Relaxed structures from a DFT study of the aqueous equilibrium [Hf(OH)4(H2O)2] + C3H7NO2 ⇌ [Hf(C3H6NO2)(OH)3(H2O)] + 2 H2O; ligand, in any protonation state: β-alaninate

They can include metastable forms and fragments. Learned potentials proposed many of the starting structures.

A dissolved species (3 C, 13 H, 1 Hf, 1 N and 7 O atoms, singlet), relaxed in B3LYP-D4 in a continuum of water:
25
pbc="F F F"
Hf 1.079 -1.022 1.3
N -2.035 0.454 -1.108
C -1.161 1.582 -1.545
C 0.006 1.103 -2.394
C 1.002 0.197 -1.68
O 1.098 0.348 -0.405
O 1.676 -0.619 -2.331
H -1.562 -0.217 -0.405
H -2.353 -0.101 -1.912
H -1.783 2.279 -2.122
H -0.817 2.093 -0.637
H -0.348 0.596 -3.304
H 0.567 1.992 -2.728
O 2.706 -0.14 2.16
O 0.043 0.777 2.421
O 2.022 -2.335 0.07
O 0.785 -2.362 2.803
O -0.92 -1.218 0.662
H -2.879 0.813 -0.646
H 2.738 0.597 2.782
H -0.916 0.718 2.552
H 0.416 1.103 3.256
H 2.136 -2.001 -0.839
H 0.084 -3.028 2.8
H -1.581 -1.61 1.249

A dissolved species (3 C, 11 H, 1 Hf, 1 N and 6 O atoms, singlet), relaxed in B3LYP-D4 in a continuum of water:
22
pbc="F F F"
Hf 0.203 0.992 -1.967
N -1.534 -0.527 1.536
C -0.288 -0.311 2.332
C 0.872 -1.155 1.83
C 1.364 -0.839 0.424
O 1.019 0.301 -0.063
O 2.068 -1.664 -0.183
H -1.759 -1.528 1.46
H -1.493 -0.124 0.549
H -0.517 -0.576 3.372
H -0.061 0.761 2.287
H 1.725 -0.998 2.512
H 0.632 -2.228 1.882
O -1.544 0.555 -0.968
O 1.101 2.774 -1.644
O -0.661 1.517 -3.69
O 1.266 -0.535 -2.768
H -2.404 0.653 -1.4
H 1.743 -1.064 -2.101
H 1.773 2.894 -0.958
H -1.168 1.184 -4.439
H -2.336 -0.08 1.997

A dissolved species (3 C, 11 H, 1 Hf, 1 N and 6 O atoms, singlet), relaxed in B3LYP-D4 in a continuum of water:
22
pbc="F F F"
Hf -0.07 -1.388 -0.505
N 1.091 0.698 -0.503
C 0.302 1.947 -0.608
C -0.672 2.114 0.554
C -1.826 1.125 0.591
O -1.611 -0.062 0.115
O -2.917 1.452 1.076
H 1.681 0.742 0.334
H 1.746 0.654 -1.289
H -0.244 1.924 -1.563
H 0.974 2.819 -0.633
H -1.092 3.13 0.541
H -0.131 2.013 1.512
O 1.787 -2.143 -0.621
O 0.421 -1.149 1.78
O -0.544 -1.234 -2.444
O -1.067 -3.089 -0.045
H 2.66 -1.747 -0.505
H 0.972 -1.834 2.191
H -0.32 -0.995 2.389
H 0.009 -1.486 -3.196
H -1.147 -3.49 0.831

A dissolved species (3 C, 13 H, 1 Hf, 1 N and 7 O atoms, singlet), relaxed in B3LYP-D4 in a continuum of water:
25
pbc="F F F"
Hf -0.34 -0.968 -0.399
N 0.961 0.229 1.222
C 0.949 1.707 1.274
C 1.315 2.335 -0.065
C 0.28 2.149 -1.163
O -0.426 1.07 -1.146
O 0.144 3.016 -2.041
H 1.923 -0.09 1.073
H 0.698 -0.129 2.143
H 1.655 2.064 2.041
H -0.058 2.026 1.581
H 1.491 3.412 0.065
H 2.263 1.904 -0.435
O 1.465 -1.047 -1.349
O -1.988 -1.223 -1.603
O -0.435 -2.31 1.142
O -1.904 0.116 1.02
O -0.259 -3.184 -1.347
H 1.723 -1.887 -1.751
H -2.547 -0.454 -1.779
H -0.545 -2.048 2.065
H -2.627 -0.462 1.313
H -2.332 0.891 0.622
H -1.07 -3.296 -1.872
H -0.337 -3.817 -0.614

A dissolved species (3 C, 11 H, 1 Hf, 1 N and 6 O atoms, singlet), relaxed in B3LYP-D4 in a continuum of water:
22
pbc="F F F"
Hf 0.176 0.941 -1.987
N -1.527 -0.539 1.545
C -0.28 -0.305 2.333
C 0.884 -1.145 1.836
C 1.366 -0.841 0.423
O 1.008 0.29 -0.075
O 2.075 -1.667 -0.178
H -1.749 -1.542 1.489
H -1.493 -0.155 0.551
H -0.502 -0.559 3.378
H -0.061 0.769 2.275
H 1.74 -0.974 2.511
H 0.653 -2.22 1.902
O -1.56 0.488 -0.979
O 1.093 2.717 -1.637
O -0.665 1.476 -3.69
O 1.248 -0.59 -2.77
H -2.423 0.573 -1.409
H 1.733 -1.101 -2.094
H 1.708 2.808 -0.896
H -1.093 1.664 -4.529
H -2.329 -0.087 2.001

A dissolved species (3 C, 11 H, 1 Hf, 1 N and 6 O atoms, singlet), relaxed in B3LYP-D4 in a continuum of water:
22
pbc="F F F"
Hf 0.201 0.993 -1.969
N -1.533 -0.512 1.538
C -0.285 -0.297 2.332
C 0.872 -1.145 1.831
C 1.365 -0.832 0.425
O 1.025 0.31 -0.064
O 2.067 -1.66 -0.182
H -1.765 -1.512 1.473
H -1.491 -0.119 0.548
H -0.514 -0.559 3.374
H -0.055 0.774 2.285
H 1.726 -0.991 2.512
H 0.628 -2.218 1.884
O -1.544 0.546 -0.974
O 1.081 2.783 -1.653
O -0.663 1.512 -3.707
O 1.259 -0.539 -2.765
H -2.404 0.639 -1.409
H 1.738 -1.066 -2.097
H 1.768 2.921 -0.986
H -1.144 1.029 -4.391
H -2.331 -0.055 1.995

A dissolved species with 12 outer waters (3 C, 37 H, 1 Hf, 1 N and 19 O atoms, singlet), relaxed in B3LYP-D4 in a continuum of water:
61
pbc="F F F"
Hf 1.373 -1.161 0.003
N -1.118 0.985 -2.456
C -0.004 1.654 -3.182
C 0.847 0.667 -3.967
C 1.546 -0.402 -3.14
O 1.785 -0.109 -1.904
O 1.863 -1.483 -3.66
H -0.805 0.378 -1.648
H -1.665 0.337 -3.065
H -0.449 2.385 -3.87
H 0.591 2.199 -2.44
H 0.258 0.171 -4.753
H 1.638 1.237 -4.483
O 3.286 -0.907 0.6
O 1.088 0.949 0.727
O 1.452 -2.859 -1.152
O 0.904 -2.163 1.742
O -0.677 -0.8 -0.421
H -1.761 1.68 -2.062
H 3.794 -0.092 0.768
H 0.328 1.556 0.529
H 1.562 1.301 1.521
H 1.796 -2.689 -2.05
H 0.028 -2.566 1.825
H -1.087 -1.552 -0.884
O 3.238 2.248 -1.419
H 2.619 2.993 -1.396
H 2.673 1.462 -1.588
O -2.398 0.405 1.159
H -1.74 -0.112 0.601
H -2.093 0.312 2.094
O 2.377 1.656 2.994
H 2.021 2.43 3.454
H 1.97 0.861 3.436
O -1.095 -3.191 -2.098
H -1.536 -3.949 -1.687
H -0.169 -3.183 -1.735
O -1.528 0.246 3.79
H -1.581 1.127 4.191
H -0.575 -0.014 3.871
O -4.889 -0.791 -2.3
H -4.834 -0.733 -1.312
H -5.253 0.062 -2.58
O -2.483 -1.231 -3.607
H -3.339 -1.113 -3.133
H -2.002 -1.918 -3.097
O 1.099 -0.537 3.877
H 1.078 -1.178 3.113
H 1.396 -1.046 4.665
O -4.738 -0.734 0.432
H -5.463 -0.226 0.825
H -3.906 -0.295 0.756
O 4.46 1.7 1.047
H 4.006 1.973 0.217
H 3.787 1.793 1.751
O -1.027 2.559 0.24
H -1.047 3.316 0.843
H -1.667 1.903 0.619
O 1.944 -1.968 6.1
H 2.788 -1.637 6.448
H 1.332 -1.906 6.85

A dissolved species with 12 outer waters (3 C, 37 H, 1 Hf, 1 N and 19 O atoms, singlet), relaxed in B3LYP-D4 in a continuum of water:
61
pbc="F F F"
Hf 0.904 -1.257 0.258
N -2.081 1.057 -2.788
C -1.002 1.739 -3.557
C 0.278 0.916 -3.69
C 1.04 0.645 -2.401
O 0.394 0.023 -1.48
O 2.232 0.995 -2.299
H -1.941 1.142 -1.76
H -2.181 0.04 -3.051
H -1.397 1.933 -4.563
H -0.809 2.706 -3.073
H 0.038 -0.062 -4.14
H 0.94 1.447 -4.386
O 2.845 -0.79 -0.264
O 1.115 0.571 1.611
O 0.614 -2.928 -0.874
O 1.43 -2.325 1.934
O -1.11 -0.911 0.73
H -2.983 1.506 -2.985
H 2.875 -0.112 -0.973
H 0.412 0.637 2.297
H 1.965 0.908 2.027
H 1.314 -3.558 -1.094
H 1.498 -3.289 1.9
H -1.489 -0.066 0.411
O 2.983 0.261 5.136
H 2.228 -0.349 4.912
H 2.657 0.812 5.864
O -1.962 1.696 -0.024
H -2.742 2.167 0.304
H -1.192 2.293 0.132
O 3.293 1.53 2.743
H 3.236 1.13 3.649
H 3.984 1.008 2.26
O -3.09 -2.698 0.589
H -2.373 -2.006 0.676
H -3.911 -2.197 0.47
O -1.074 0.116 3.231
H -1.805 0.738 3.354
H -1.251 -0.356 2.373
O -2.417 -1.576 -3.594
H -2.219 -2.288 -2.932
H -3.36 -1.705 -3.84
O 0.485 2.918 0.208
H 0.909 3.488 0.886
H 0.759 2.024 0.504
O -1.868 -3.543 -1.775
H -2.405 -3.316 -0.982
H -0.937 -3.362 -1.482
O 0.963 -1.408 4.432
H 1.188 -1.786 3.538
H 0.185 -0.848 4.235
O -5.11 -1.918 -4.303
H -5.711 -1.502 -3.665
H -5.323 -1.49 -5.148
O 2.117 4.027 2.221
H 2.571 3.181 2.441
H 1.712 4.316 3.052
O 4.88 -0.141 1.313
H 4.137 -0.415 0.694
H 5.565 0.233 0.739

A dissolved species with 12 outer waters (3 C, 35 H, 1 Hf, 1 N and 18 O atoms, singlet), relaxed in B3LYP-D4 in a continuum of water:
58
pbc="F F F"
Hf -0.648 -0.503 -1.057
N 0.631 1.494 -1.314
C -0.117 2.764 -1.451
C -0.92 3.097 -0.198
C -2.058 2.155 0.142
O -1.977 0.928 -0.251
O -3.023 2.563 0.81
H 1.305 1.593 -0.543
H 1.201 1.357 -2.153
H -0.784 2.682 -2.321
H 0.58 3.594 -1.646
H -1.331 4.113 -0.278
H -0.254 3.102 0.684
O 1.112 -1.44 -1.471
O 0.204 -0.416 1.019
O -1.214 -0.255 -2.993
O -1.816 -2.109 -0.577
H 1.941 -1.189 -1.003
H 0.618 -1.258 1.35
H -0.338 -0.069 1.776
H -0.541 -0.163 -3.685
H -1.446 -3.004 -0.62
O -1.101 0.28 3.277
H -2.052 0.458 3.084
H -1.076 -0.669 3.55
O 3.949 0.791 -2.636
H 3.273 0.337 -3.198
H 4.799 0.618 -3.069
O 1.022 2.06 3.242
H 0.266 1.435 3.32
H 1.492 1.993 4.086
O -1.168 -2.468 3.571
H -1.92 -2.435 2.929
H -0.383 -2.683 3.023
O -3.74 0.573 2.505
H -4.437 0.854 3.116
H -3.633 1.308 1.849
O 1.885 -0.502 -3.917
H 2.132 -1.221 -4.517
H 1.577 -0.945 -3.085
O -3.232 1.552 -3.403
H -2.503 0.893 -3.279
H -3.535 1.414 -4.312
O 0.88 -3.981 -0.524
H 1.608 -4.534 -0.846
H 0.988 -3.105 -0.98
O -3.234 -2.111 1.765
H -2.751 -2.078 0.901
H -3.468 -1.18 1.966
O 3.427 -0.463 -0.276
H 3.743 -0.026 -1.109
H 4.145 -1.051 0.001
O 1.098 -2.794 1.905
H 1.995 -2.868 2.265
H 1.086 -3.34 1.076
O 2.682 1.949 0.985
H 2.954 1.042 0.735
H 2.11 1.864 1.779

A dissolved species with 12 outer waters (3 C, 35 H, 1 Hf, 1 N and 18 O atoms, singlet), relaxed in B3LYP-D4 in a continuum of water:
58
pbc="F F F"
Hf -0.314 0.072 -0.269
N 1.015 1.975 -0.708
C 0.343 3.287 -0.855
C -0.472 3.676 0.374
C -1.675 2.798 0.673
O -1.727 1.637 0.108
O -2.56 3.193 1.451
H 1.753 2.045 0.008
H 1.517 1.766 -1.582
H -0.309 3.238 -1.738
H 1.091 4.074 -1.044
H -0.827 4.712 0.274
H 0.164 3.658 1.277
O 1.423 -0.97 -0.376
O 0.271 0.603 1.845
O -0.909 -0.07 -2.187
O -1.497 -1.443 0.471
H 1.849 -1.18 -1.233
H 1.167 0.393 2.21
H -0.386 0.422 2.582
H -0.727 -0.888 -2.699
H -1.287 -1.847 1.34
O -3.76 0.955 2.665
H -3.41 1.754 2.207
H -3.963 0.319 1.939
O 3.401 2.084 1.208
H 3.257 1.282 1.754
H 4.158 1.866 0.644
O -0.64 -2.597 2.884
H -0.913 -3.509 3.06
H 0.288 -2.65 2.546
O -1.192 -3.639 -1.109
H -0.531 -4.18 -0.651
H -1.313 -2.84 -0.528
O 2.3 1.289 -3.474
H 2.318 0.316 -3.353
H 1.389 1.481 -3.791
O -1.441 -0.031 3.752
H -2.319 0.254 3.389
H -1.357 -0.989 3.569
O -4.123 -0.872 0.607
H -4.585 -1.685 0.857
H -3.162 -1.129 0.529
O -0.213 -2.514 -3.364
H -0.602 -2.915 -4.155
H -0.566 -3.024 -2.586
O 1.876 -2.463 1.762
H 1.736 -1.992 0.886
H 2.415 -3.245 1.572
O -0.392 1.78 -4.082
H -0.657 1.115 -3.391
H -0.716 1.417 -4.92
O 2.713 -0.11 2.807
H 2.798 -0.098 3.772
H 2.57 -1.054 2.55
O 2.288 -1.493 -2.987
H 3.002 -2.087 -3.262
H 1.445 -1.948 -3.231
